Relaxed surfaces of SrThW4Si4C2 (P4/mmm)

Miller indices refer to the conventional cell with roughly a = 4.2 Å, c = 11.0 Å. A slab's termination, or an adsorbate's site, needn't be the most stable one. Unless it was free, the lattice is the bulk crystal's, which may come from another functional.

A (001) slab with Sr beyond the crystal's formula (C2Si4Sr2ThW4), relaxed in r2SCAN:
13
Lattice="4.2177 0 0 0 4.2177 0 0 0 26.6096" pbc="T T F"
Sr 0 0 7.893
Si 2.109 2.109 8.998
W 2.109 0 10.615
W 0 2.109 10.615
C 0 0 10.654
Si 2.109 2.109 12.094
Th 0 0 13.305
Si 2.109 2.109 14.515
C 0 0 15.956
W 2.109 0 15.995
W 0 2.109 15.995
Si 2.109 2.109 17.612
Sr 0 0 18.716
